Relaxed structures from a DFT study of Pt(MeCp)Me3 adsorbed on Si(111), with one H on each top Si atom

They can include metastable forms and reference structures, such as a clean host or a free molecule. Learned potentials proposed many of the starting structures, and made any amorphous part.

A slab (C9H34PtSi54), relaxed in r2SCAN+rVV10 with the first 27 atoms held:
98
Lattice="11.531 0 0 -5.7655 9.9862 0 0 0 31" pbc="T T F"
H 1.922 1.11 5
H 5.766 1.11 5
H 9.609 1.11 5
H 0 4.438 5
H 3.844 4.438 5
H 7.687 4.438 5
H -1.922 7.767 5
H 1.922 7.767 5
H 5.766 7.767 5
Si 1.922 1.11 6.496
Si 5.766 1.11 6.496
Si 9.609 1.11 6.496
Si 0 4.438 6.496
Si 3.844 4.438 6.496
Si 7.687 4.438 6.496
Si -1.922 7.767 6.496
Si 1.922 7.767 6.496
Si 5.766 7.767 6.496
Si 0 0 7.28
Si 3.844 0 7.28
Si 7.687 0 7.28
Si -1.922 3.329 7.28
Si 1.922 3.329 7.28
Si 5.766 3.329 7.28
Si -3.844 6.657 7.28
Si 0 6.657 7.28
Si 3.844 6.657 7.28
Si 3.846 0.002 9.632
Si 7.689 0.001 9.63
Si -1.919 3.329 9.626
Si 1.927 3.328 9.628
Si 5.767 3.329 9.631
Si -3.842 6.66 9.629
Si 0.002 6.659 9.627
Si 3.845 6.658 9.628
Si -5.762 9.985 9.63
Si 0.004 2.22 10.409
Si 3.847 2.22 10.424
Si 7.693 2.221 10.415
Si -1.919 5.548 10.41
Si 1.923 5.547 10.413
Si 5.767 5.549 10.414
Si -3.84 8.877 10.422
Si 0.002 8.876 10.418
Si 3.846 8.876 10.415
Si 0.01 2.22 12.758
Si 3.85 2.222 12.78
Si 7.696 2.222 12.767
Si -1.918 5.549 12.759
Si 1.925 5.545 12.762
Si 5.765 5.551 12.764
Si -3.838 8.878 12.776
Si 0.003 8.878 12.77
Si 3.848 8.874 12.767
Si 1.926 1.112 13.536
Si 5.777 1.111 13.527
Si 9.623 1.11 13.518
Si 0.002 4.437 13.525
Si 3.847 4.444 13.535
Si 7.69 4.445 13.521
Si -1.916 7.762 13.533
Si 1.925 7.763 13.525
Si 5.77 7.767 13.534
H 1.904 1.121 15.031
H 5.81 1.108 15.018
H 9.645 1.105 15.013
H 0 4.435 15.021
H 3.842 4.462 15.029
H 7.689 4.465 15.017
H -1.915 7.738 15.027
H 1.926 7.748 15.022
H 5.765 7.764 15.03
H -1.55 9.976 16.184
H 1.956 9.97 16.224
H 8.219 2.697 16.491
H 5.769 2.935 16.538
H 4.05 2.621 16.854
C 3.997 0.066 17.251
C 7.571 0.105 17.285
C 5.037 2.698 17.314
H 3.086 0.65 17.383
H 9.623 2.427 17.516
C 8.533 2.509 17.518
H -1.927 9.052 17.66
H 0.932 8.126 17.907
C 7.918 1.261 18.05
H 8.261 3.376 18.122
H 5.022 3.503 18.051
Pt 5.595 0.934 18.216
C 1.288 9.108 18.184
H 3.389 2.028 19.214
C 7.593 0.994 19.407
C 1.299 9.649 19.49
C 4.193 1.431 19.643
H 3.772 0.52 20.07
H 7.747 1.672 20.233
H 4.687 2.01 20.425
H 0.969 9.151 20.388

A slab (C9H34PtSi54), relaxed in r2SCAN+rVV10 with the first 27 atoms held:
98
Lattice="11.531 0 0 -5.7655 9.9862 0 0 0 31" pbc="T T F"
H 1.922 1.11 5
H 5.766 1.11 5
H 9.609 1.11 5
H 0 4.438 5
H 3.844 4.438 5
H 7.687 4.438 5
H -1.922 7.767 5
H 1.922 7.767 5
H 5.766 7.767 5
Si 1.922 1.11 6.496
Si 5.766 1.11 6.496
Si 9.609 1.11 6.496
Si 0 4.438 6.496
Si 3.844 4.438 6.496
Si 7.687 4.438 6.496
Si -1.922 7.767 6.496
Si 1.922 7.767 6.496
Si 5.766 7.767 6.496
Si 0 0 7.28
Si 3.844 0 7.28
Si 7.687 0 7.28
Si -1.922 3.329 7.28
Si 1.922 3.329 7.28
Si 5.766 3.329 7.28
Si -3.844 6.657 7.28
Si 0 6.657 7.28
Si 3.844 6.657 7.28
Si 3.844 0.001 9.626
Si 7.689 -0.001 9.63
Si 11.529 0 9.628
Si -1.921 3.329 9.629
Si 1.922 3.328 9.629
Si 5.766 3.329 9.629
Si -3.844 6.657 9.628
Si 0.001 6.656 9.63
Si 3.843 6.657 9.631
Si 0 2.218 10.417
Si 3.845 2.219 10.415
Si 7.688 2.219 10.416
Si -1.921 5.547 10.416
Si 1.923 5.545 10.42
Si 5.767 5.548 10.417
Si -3.844 8.878 10.407
Si -0.001 8.877 10.412
Si 3.845 8.875 10.421
Si 0 2.216 12.769
Si 3.845 2.22 12.767
Si 7.69 2.219 12.768
Si -1.921 5.546 12.767
Si 1.924 5.543 12.773
Si 5.768 5.549 12.768
Si -3.847 8.88 12.754
Si 0.001 8.877 12.762
Si 3.845 8.873 12.775
Si 1.924 1.108 13.53
Si 5.767 1.11 13.527
Si 9.61 1.107 13.534
Si 0 4.434 13.531
Si 3.85 4.436 13.535
Si 7.689 4.438 13.531
Si -1.927 7.77 13.514
Si 1.919 7.763 13.523
Si 5.773 7.767 13.532
H 1.926 1.101 15.025
H 5.768 1.113 15.024
H 9.607 1.114 15.031
H -0.007 4.425 15.027
H 3.861 4.427 15.029
H 7.692 4.439 15.028
H -1.946 7.781 15.009
H 1.895 7.767 15.015
H 5.798 7.773 15.026
H 0.004 8.759 16.215
H 1.888 5.776 16.272
H 3.474 8.677 16.459
H -0.942 6.117 16.773
H 4.159 7.085 16.845
C 2.064 5.667 17.344
C 3.695 7.978 17.268
C 0.159 8.683 17.28
H 3.039 5.205 17.497
H -2.305 6.902 17.566
H 7.212 0.467 17.737
C -1.279 6.554 17.715
H 1.294 5.023 17.776
H 4.393 8.444 17.966
C -0.402 7.682 18.137
C 0.898 9.594 18.093
Pt 1.936 7.515 18.237
H -1.298 5.767 18.469
H 4.08 6.296 19.229
C 0.816 9.161 19.438
C 0.012 7.973 19.463
C 3.172 6.702 19.672
H 2.642 5.903 20.193
H -0.252 7.401 20.34
H 1.268 9.643 20.291
H 3.444 7.485 20.383

A slab (C9H34PtSi54), relaxed in r2SCAN+rVV10 with the first 27 atoms held:
98
Lattice="11.531 0 0 -5.7655 9.9862 0 0 0 31" pbc="T T F"
H 1.922 1.11 5
H 5.766 1.11 5
H 9.609 1.11 5
H 0 4.438 5
H 3.844 4.438 5
H 7.687 4.438 5
H -1.922 7.767 5
H 1.922 7.767 5
H 5.766 7.767 5
Si 1.922 1.11 6.496
Si 5.766 1.11 6.496
Si 9.609 1.11 6.496
Si 0 4.438 6.496
Si 3.844 4.438 6.496
Si 7.687 4.438 6.496
Si -1.922 7.767 6.496
Si 1.922 7.767 6.496
Si 5.766 7.767 6.496
Si 0 0 7.28
Si 3.844 0 7.28
Si 7.687 0 7.28
Si -1.922 3.329 7.28
Si 1.922 3.329 7.28
Si 5.766 3.329 7.28
Si -3.844 6.657 7.28
Si 0 6.657 7.28
Si 3.844 6.657 7.28
Si 0.002 -0.001 9.629
Si 7.686 0.004 9.63
Si 1.922 3.326 9.628
Si 5.767 3.328 9.631
Si 9.608 3.327 9.632
Si -3.842 6.655 9.631
Si 0 6.657 9.627
Si 3.845 6.659 9.625
Si -1.92 9.984 9.628
Si 0 2.217 10.418
Si 3.845 2.216 10.412
Si 7.688 2.22 10.43
Si -1.918 5.546 10.421
Si 1.925 5.548 10.405
Si 5.764 5.548 10.416
Si -3.841 8.874 10.415
Si 0.002 8.875 10.416
Si 3.843 8.877 10.409
Si 1.926 5.547 12.75
Si 0.002 2.215 12.77
Si 3.845 2.211 12.762
Si 7.686 2.223 12.788
Si -1.916 5.543 12.774
Si 5.765 5.548 12.767
Si -3.839 8.874 12.767
Si 0.004 8.875 12.767
Si 3.841 8.879 12.757
Si 1.925 1.106 13.531
Si 5.764 1.105 13.538
Si 9.611 1.106 13.534
Si 0.016 4.436 13.524
Si 3.841 4.43 13.516
Si 7.687 4.448 13.538
Si -1.916 7.763 13.53
Si 1.927 7.762 13.523
Si 5.763 7.772 13.517
H 1.929 1.105 15.027
H 5.745 1.091 15.032
H 9.621 1.075 15.029
H 0.062 4.438 15.017
H 3.816 4.415 15.011
H 7.671 4.493 15.029
H -1.913 7.767 15.027
H 1.932 7.756 15.02
H 5.755 7.793 15.013
H -1.803 4.716 16.362
H 5.103 5.783 16.413
H 9.385 2.984 16.53
H -3.958 6.952 16.54
H 6.141 3.487 16.558
H 7.43 2.281 16.736
C -1.98 3.912 17.078
C 6.805 2.995 17.273
C 4.971 5.95 17.482
C 7.474 6.624 17.564
H 4.362 6.851 17.601
H -1.099 3.797 17.713
H 4.412 5.109 17.893
H 6.206 2.455 18.009
Pt 7.925 4.44 18.221
C 6.286 6.117 18.161
H -2.019 6.997 18.428
C -3.035 6.661 18.57
H 8.748 1.988 18.824
C 8.525 2.874 19.419
C 6.575 5.821 19.526
C 7.941 6.173 19.775
H 9.422 3.168 19.966
H 7.727 2.64 20.125
H 5.872 5.439 20.25
H -3.069 6.065 20.713

A slab (C9H34PtSi54), relaxed in r2SCAN+rVV10 with the first 27 atoms held:
98
Lattice="11.531 0 0 -5.7655 9.9862 0 0 0 31" pbc="T T F"
H 1.922 1.11 5
H 5.766 1.11 5
H 9.609 1.11 5
H 0 4.438 5
H 3.844 4.438 5
H 7.687 4.438 5
H -1.922 7.767 5
H 1.922 7.767 5
H 5.766 7.767 5
Si 1.922 1.11 6.496
Si 5.766 1.11 6.496
Si 9.609 1.11 6.496
Si 0 4.438 6.496
Si 3.844 4.438 6.496
Si 7.687 4.438 6.496
Si -1.922 7.767 6.496
Si 1.922 7.767 6.496
Si 5.766 7.767 6.496
Si 0 0 7.28
Si 3.844 0 7.28
Si 7.687 0 7.28
Si -1.922 3.329 7.28
Si 1.922 3.329 7.28
Si 5.766 3.329 7.28
Si -3.844 6.657 7.28
Si 0 6.657 7.28
Si 3.844 6.657 7.28
Si 7.686 -0.001 9.631
Si 11.53 -0.001 9.627
Si -1.923 3.33 9.63
Si 1.921 3.327 9.627
Si 5.767 3.329 9.629
Si -3.842 6.657 9.629
Si 0 6.658 9.632
Si 3.843 6.656 9.63
Si -1.921 9.984 9.628
Si -0.001 2.217 10.413
Si 3.844 2.217 10.409
Si 7.689 2.219 10.418
Si -1.921 5.548 10.421
Si 1.922 5.544 10.416
Si 5.767 5.548 10.415
Si -3.844 8.877 10.412
Si 0 8.877 10.424
Si 3.844 8.876 10.414
Si -0.002 2.215 12.763
Si 3.845 2.215 12.757
Si 7.687 2.219 12.77
Si -1.921 5.55 12.775
Si 1.922 5.543 12.768
Si 5.77 5.548 12.766
Si -3.844 8.878 12.762
Si -0.002 8.878 12.779
Si 3.842 8.874 12.764
Si 1.923 1.11 13.525
Si 5.764 1.114 13.534
Si 9.609 1.106 13.53
Si 0 4.431 13.529
Si 3.849 4.432 13.517
Si 7.69 4.438 13.535
Si -1.927 7.77 13.535
Si 1.923 7.762 13.523
Si 5.767 7.769 13.526
H 1.926 1.113 15.022
H 5.753 1.139 15.028
H 9.615 1.105 15.027
H -0.002 4.412 15.025
H 3.865 4.417 15.012
H 7.685 4.438 15.031
H 1.945 7.746 15.015
H -1.951 7.78 15.029
H 5.772 7.772 15.023
H 0.188 6.718 16.195
H 3.711 6.598 16.256
H 1.853 9.547 16.476
H 1.921 4.431 16.748
H 0.125 9.316 16.812
C 3.535 6.689 17.317
C -0.024 6.781 17.265
C 1.117 9.369 17.263
H -0.931 7.368 17.41
H 3.258 3.654 17.594
C 2.432 4.361 17.71
H -0.183 5.776 17.663
H 4.382 8.7 17.806
H 6.908 0.213 17.972
C 3.916 7.787 18.145
C 2.94 5.69 18.153
Pt 1.595 7.609 18.223
H 1.734 3.944 18.438
H -0.583 8.81 19.163
C 2.94 6.189 19.482
C 3.549 7.489 19.479
C 0.215 8.229 19.624
H -0.218 7.355 20.113
H 2.56 5.666 20.346
H 3.708 8.12 20.34
H 0.723 8.849 20.364
